Relaxed crystal structures

InVO4 (C2/m), relaxed in r2SCAN+rVV10:
{"group": "C2/m", "cell": {"a": 10.279, "b": 9.4, "c": 7.04, "beta": 104.88}, "sites": [["In", "4g", 0, 0.1874, 0], ["In", "4i", 0.2115, 0, 0.3682], ["V", "4h", 0, 0.2516, 0.5], ["V", "4i", 0.2727, 0, 0.9047], ["O", "4i", 0.141, 0, 0.0386], ["O", "4i", 0.205, 0, 0.6614], ["O", "8j", 0.048, 0.155, 0.3128], ["O", "8j", 0.1328, 0.3494, 0.6092], ["O", "8j", 0.1407, 0.3506, 0.027]]}

VBO4 (I-4), relaxed in r2SCAN+rVV10:
{"group": "I-4", "cell": {"a": 4.695, "c": 7.211}, "sites": [["V", "2a", 0, 0, 0], ["B", "2c", 0, 0.5, 0.25], ["O", "8g", 0.1188, 0.2742, 0.1341]]}

BeCrV2B2O12 (C2), relaxed in r2SCAN+rVV10:
{"group": "I2", "cell": {"a": 4.679, "b": 7.295, "c": 14.087, "beta": 89.9}, "sites": [["Cr", "2a", 0, -0.0107, 0], ["Be", "2b", 0.5, 0.2573, 0], ["V", "4c", 0.0057, 0.0071, 0.3285], ["B", "4c", 0.5044, 0.2496, 0.3323], ["O", "4c", 0.2537, 0.1154, 0.0427], ["O", "4c", 0.8654, 0.8585, 0.0855], ["O", "4c", 0.2913, 0.1294, 0.3723], ["O", "4c", 0.7401, 0.1517, 0.2897], ["O", "4c", 0.8786, 0.8744, 0.4144], ["O", "4c", 0.1198, 0.8788, 0.233]]}

LiV3O8 (P21/m), relaxed in r2SCAN:
{"group": "P2_1/m", "cell": {"a": 6.698, "b": 3.548, "c": 11.947, "beta": 108.18}, "sites": [["Li", "2e", 0.4975, 0.25, 0.6824], ["V", "2e", 0.8422, 0.25, 0.5382], ["V", "2e", 0.2113, 0.25, 0.0808], ["V", "2e", 0.076, 0.25, 0.807], ["O", "2e", 0.0658, 0.25, 0.4588], ["O", "2e", 0.8761, 0.25, 0.9285], ["O", "2e", 0.7996, 0.25, 0.6732], ["O", "2e", 0.4251, 0.25, 0.1887], ["O", "2e", 0.6161, 0.25, 0.4381], ["O", "2e", 0.2808, 0.25, 0.9508], ["O", "2e", 0.2151, 0.25, 0.7201], ["O", "2e", 0.9948, 0.25, 0.1757]]}

LiVMoO6 (P2/m), relaxed in r2SCAN:
{"group": "P2/m", "cell": {"a": 9.3, "b": 3.642, "c": 6.668, "beta": 111.38}, "sites": [["Li", "1a", 0, 0, 0], ["Li", "1e", 0.5, 0.5, 0], ["V", "2m", 0.8146, 0, 0.3366], ["Mo", "2n", 0.3069, 0.5, 0.3544], ["O", "2m", 0.9732, 0, 0.2816], ["O", "2m", 0.6698, 0, 0.1087], ["O", "2n", 0.8057, 0.5, 0.4283], ["O", "2n", 0.4751, 0.5, 0.2941], ["O", "2n", 0.1599, 0.5, 0.1111], ["O", "2m", 0.3094, 0, 0.4412]]}

BeCrV5B7As2O32 (P2), relaxed in r2SCAN+rVV10:
{"group": "P2", "cell": {"a": 4.573, "b": 7.159, "c": 18.427, "beta": 89.88}, "sites": [["Cr", "1a", 0, 0.9643, 0], ["Be", "1c", 0.5, 0.2464, 0], ["As", "2e", 0.5133, 0.4885, 0.1261], ["V", "2e", 0.0099, -0.0026, 0.2464], ["V", "2e", 0.4994, 0.5006, 0.3738], ["V", "1b", 0, 0.0003, 0.5], ["B", "2e", 1.0087, 0.725, 0.1267], ["B", "2e", 0.5114, 0.251, 0.2474], ["B", "2e", 0.0005, 0.7534, 0.3735], ["B", "1d", 0.5, 0.2532, 0.5], ["O", "2e", 0.2557, 0.0921, 0.0339], ["O", "2e", 0.8595, 0.8312, 0.0659], ["O", "2e", 0.7804, 0.6205, 0.1646], ["O", "2e", 0.2346, 0.615, 0.0903], ["O", "2e", 0.3567, 0.3663, 0.1946], ["O", "2e", 0.6579, 0.3566, 0.0618], ["O", "2e", 0.2971, 0.1223, 0.2789], ["O", "2e", 0.7472, 0.1439, 0.2134], ["O", "2e", 0.8715, 0.8709, 0.3166], ["O", "2e", 0.1338, 0.8558, 0.1776], ["O", "2e", 0.7724, 0.6389, 0.4063], ["O", "2e", 0.2236, 0.635, 0.3403], ["O", "2e", 0.3672, 0.3692, 0.4439], ["O", "2e", 0.6347, 0.3644, 0.306], ["O", "2e", 0.7253, 0.1359, 0.4669], ["O", "2e", 0.1327, 0.8684, 0.4301]]}
